Relaxed structures from a DFT study of an O vacancy in a stack of monoclinic HfO2(010) between TiN(001) electrodes with 7.5 more O per nm²

They can include metastable forms and reference structures, such as a clean host or a free molecule. Learned potentials proposed many of the starting structures, and made any amorphous part.

A periodic cell (Hf56N60O127Ti60, net moment 1 μB), relaxed in HSE06:
303
Lattice="10.59 0 0 3.6134 10.0883 0 0.1705 -0.6816 30.7804" pbc="T T T"
Ti 1.625 4.276 0.096
Ti 3.901 5.951 0.109
Ti 12.736 8.431 0.096
Ti 3.262 1.692 0.196
N 10.087 4.849 0.245
N 8.29 7.263 0.182
N 1.223 2.124 0.344
N 3.583 3.839 0.327
N 5.976 5.464 0.262
N 12.427 6.37 0.272
N 10.716 8.826 0.289
N 9.566 0.371 0.363
N 5.296 1.399 0.377
N 7.556 3.078 0.354
N 4.269 7.976 0.371
N 6.55 9.697 0.374
Ti 9.988 4.737 2.115
Ti 8.319 7.228 2.113
Ti 9.466 0.465 2.282
N 7.39 0.889 2.256
Ti 5.348 1.287 2.32
Ti 1.137 2.198 2.341
Ti 7.663 2.982 2.331
N 12.087 4.26 2.272
N 8.015 5.145 2.3
Ti 5.985 5.561 2.3
N 3.913 5.923 2.301
N 12.749 8.464 2.346
Ti 10.639 8.91 2.27
N 0.906 0.054 2.373
N 3.263 1.748 2.358
N 9.75 2.585 2.397
N 5.625 3.438 2.383
Ti 3.668 3.815 2.413
Ti 12.415 6.339 2.382
N 10.34 6.783 2.403
N 6.293 7.593 2.4
Ti 4.247 8.02 2.396
N 8.641 9.29 2.366
Ti 6.596 9.689 2.389
Ti 12.052 4.321 4.412
Ti 12.703 8.41 4.449
Ti 0.921 -0.003 4.49
N 9.426 0.474 4.462
Ti 7.381 0.94 4.475
N 5.333 1.311 4.484
Ti 3.295 1.677 4.455
N 1.214 2.154 4.453
Ti 9.696 2.647 4.455
N 7.704 3.02 4.473
Ti 5.694 3.382 4.486
N 3.568 3.848 4.458
N 10.052 4.686 4.451
Ti 8.031 5.07 4.482
N 5.976 5.507 4.472
Ti 3.898 5.998 4.48
N 12.405 6.373 4.479
Ti 10.358 6.756 4.456
N 8.325 7.2 4.488
Ti 6.332 7.659 4.508
N 4.219 8.043 4.467
N 10.692 8.859 4.457
Ti 8.627 9.285 4.492
N 6.588 9.712 4.485
N 9.76 2.583 6.549
Ti 3.575 3.836 6.547
N 12.083 4.276 6.543
N 8.031 5.104 6.538
Ti 4.171 8.032 6.532
N 12.759 8.46 6.536
N 0.904 0.074 6.59
Ti 9.45 0.474 6.599
N 3.253 1.764 6.562
Ti 1.187 2.249 6.584
Ti 7.7 2.97 6.602
N 5.632 3.433 6.603
Ti 5.967 5.522 6.625
N 3.901 5.937 6.639
Ti 12.405 6.323 6.579
N 10.358 6.744 6.634
N 8.658 9.277 6.553
Ti 6.623 9.738 6.57
N 7.382 0.875 6.685
Ti 5.312 1.303 6.667
N 6.291 7.603 6.654
Ti 10.688 8.901 6.679
Ti 10.055 4.662 6.839
Ti 8.378 7.161 6.818
N 9.469 0.403 8.564
N 5.167 1.454 8.58
N 1.235 2.207 8.561
N 3.516 3.908 8.565
N 5.959 5.502 8.636
N 4.217 8.047 8.628
N 10.848 8.774 8.572
N 6.582 9.731 8.607
Ti 0.903 0.052 8.735
N 7.672 2.996 8.662
N 12.42 6.384 8.69
N 8.287 7.025 8.697
N 10.09 4.639 8.758
Ti 3.871 5.958 8.812
Ti 5.67 3.409 8.866
Ti 6.181 7.671 8.887
Ti 7.511 0.807 8.978
Ti 3.125 1.975 9.125
Ti 10.447 6.905 9.246
Ti 12.845 8.383 9.2
Ti 12.126 4.171 9.429
Ti 9.658 2.617 9.496
Ti 7.996 5.139 9.546
Ti 8.284 9.855 9.688
O 6.431 0.305 10.414
O 1.044 0.374 10.481
O 8.628 1.3 10.585
O 2.695 3.045 10.64
O 5.553 3.317 10.636
O 3.733 0.858 10.759
O 10.869 3.095 10.779
O 3.894 5.876 10.797
O 9.316 6.184 10.822
O 11.303 7.808 10.806
O 6.04 7.934 10.795
O 8.604 3.738 10.961
O 11.948 5.286 10.975
O 6.902 5.535 11.028
O 13.636 8.408 10.983
O 8.521 8.616 11.09
Hf 10.243 4.727 11.937
Hf 5.147 4.79 11.924
Hf 4.791 9.123 11.889
Hf 10.252 9.155 12.005
Hf 12.857 6.798 12.065
Hf 7.575 7.072 12.161
Hf 2.981 1.967 12.345
Hf 8.313 2.116 12.364
O 1.468 0.786 13.018
O 6.787 0.871 12.981
O 4.438 3.277 13.245
O 11.353 5.894 13.271
O 6.082 5.982 13.27
O 9.746 3.297 13.41
O 3.468 5.7 13.43
O 3.669 8.243 13.437
O 6.347 8.433 13.381
O 11.646 8.369 13.394
O 1.848 3.228 13.527
O 7.093 3.33 13.496
O 8.739 5.744 13.455
O 9.016 8.28 13.483
O 9.382 0.837 13.62
O 4.103 0.83 13.682
Hf 11.03 1.932 14.406
Hf 5.715 1.964 14.387
Hf 4.923 7.011 14.515
Hf 10.243 6.972 14.52
Hf 12.892 9.255 14.838
Hf 3.082 4.211 14.862
Hf 8.375 4.221 14.892
Hf 7.601 9.269 14.87
O 0.391 0.226 15.56
O 5.704 0.251 15.566
O 4.733 5.309 15.653
O 10.011 5.313 15.693
O 4.301 2.842 15.949
O 6.156 7.908 15.945
O 1.653 2.829 16.006
O 6.949 2.839 15.983
O 9.596 2.837 15.994
O 3.495 7.889 16.039
O 11.458 7.905 15.956
O 8.799 7.897 16.065
O 8.329 0.251 16.344
O 7.388 5.335 16.276
O 12.696 5.328 16.262
O 3.048 0.245 16.369
Hf 5.734 4.222 17.034
Hf 11.033 4.214 17.048
Hf 4.923 9.286 17.042
Hf 10.233 9.296 17.033
Hf 3.035 1.966 17.467
Hf 8.341 1.962 17.479
Hf 7.513 6.991 17.472
Hf 12.811 7.003 17.479
O 1.326 0.912 18.157
O 6.617 0.893 18.208
O 5.815 5.931 18.206
O 11.13 5.929 18.208
O 4.481 3.323 18.514
O 9.772 3.338 18.528
O 7.127 3.349 18.611
O 1.834 3.353 18.625
O 3.667 8.394 18.556
O 6.314 8.374 18.575
O 8.952 8.418 18.578
O 11.608 8.385 18.605
O 3.186 5.945 18.933
O 8.475 5.947 18.928
O 3.92 0.918 19.039
O 9.285 0.897 18.971
Hf 10.998 1.955 19.649
Hf 4.878 7.019 19.638
Hf 5.687 1.97 19.664
Hf 10.188 6.995 19.651
Hf 7.63 9.225 20.008
Hf 3.11 4.237 20.074
Hf 8.399 4.229 20.074
Hf 12.881 9.267 20.081
O 0.438 0.229 20.776
O 4.815 5.323 20.802
O 10.108 5.293 20.794
O 5.573 0.278 20.864
O 1.691 2.821 21.142
O 6.964 2.859 21.132
O 11.445 7.885 21.127
O 6.168 8.063 21.104
O 9.617 2.84 21.173
O 4.318 2.859 21.192
O 3.504 7.885 21.237
O 8.81 7.888 21.203
O 8.307 0.25 21.531
O 7.442 5.334 21.504
O 12.749 5.286 21.523
Hf 11.049 4.214 22.227
Hf 5.775 4.253 22.242
Hf 4.882 9.243 22.312
Hf 10.235 9.275 22.273
Hf 8.359 1.945 22.688
Hf 3.075 2.032 22.71
Hf 7.556 7.029 22.692
Hf 12.823 6.985 22.695
O 1.404 0.898 23.339
O 6.672 0.885 23.429
O 11.173 5.879 23.447
O 5.883 5.93 23.459
O 9.796 3.33 23.679
O 4.497 3.36 23.703
O 6.337 8.425 23.715
O 8.983 8.389 23.745
O 1.849 3.329 23.778
O 7.127 3.338 23.764
O 3.681 8.387 23.798
O 11.629 8.377 23.759
O 8.56 5.921 24.037
O 4.017 0.895 24.083
O 9.312 0.871 24.123
O 3.256 5.924 24.078
Hf 10.206 6.998 24.846
Hf 5.696 1.979 24.885
Hf 10.988 1.958 24.854
Hf 4.908 7.016 24.885
Hf 3.068 4.236 25.236
Hf 8.339 4.259 25.212
Hf 7.547 9.31 25.319
Hf 12.856 9.268 25.348
O 5.561 0.318 26.113
O 10.854 0.319 26.05
O 9.571 2.94 26.235
O 11.48 7.901 26.247
O 6.14 8.013 26.2
O 1.647 2.811 26.337
O 6.938 2.864 26.323
O 4.319 2.988 26.295
O 4.524 5.528 26.296
O 9.833 5.484 26.273
O 8.825 7.938 26.319
O 7.22 5.337 26.456
O 12.49 5.265 26.455
O 3.549 7.961 26.486
O 8.155 0.281 26.712
O 2.892 0.377 26.682
Hf 10.253 9.119 27.367
Hf 5.009 9.276 27.392
Hf 11.005 4.156 27.582
Hf 8.336 2.072 27.709
Hf 5.727 4.427 27.674
Hf 3.187 2.121 27.843
Hf 2.827 6.455 27.814
Hf 8.327 6.502 27.798
O 10.056 2.609 28.636
O 11.663 5.708 28.686
O 4.938 2.815 28.758
O 6.625 5.936 28.761
O 9.961 7.492 28.765
O 1.939 3.299 28.93
O 7.282 3.411 28.905
O 9.257 5.038 28.9
O 4.085 5.345 28.92
O 7.699 8.139 28.95
O 0.616 0.269 28.976
O 13.02 7.913 29.104
O 5.271 8.173 29.08
O 6.355 -0.17 29.158
O 3.308 0.753 29.222
O 8.545 0.809 29.269
Ti 10.277 1.378 30.055
Ti 10.575 6.088 30.192
Ti 8.922 8.587 30.241
Ti 6.436 7.085 30.296
Ti 5.7 2.818 30.546
Ti 8.132 4.288 30.468
Ti 4.802 9.241 30.61
Ti 7.489 0.364 30.734
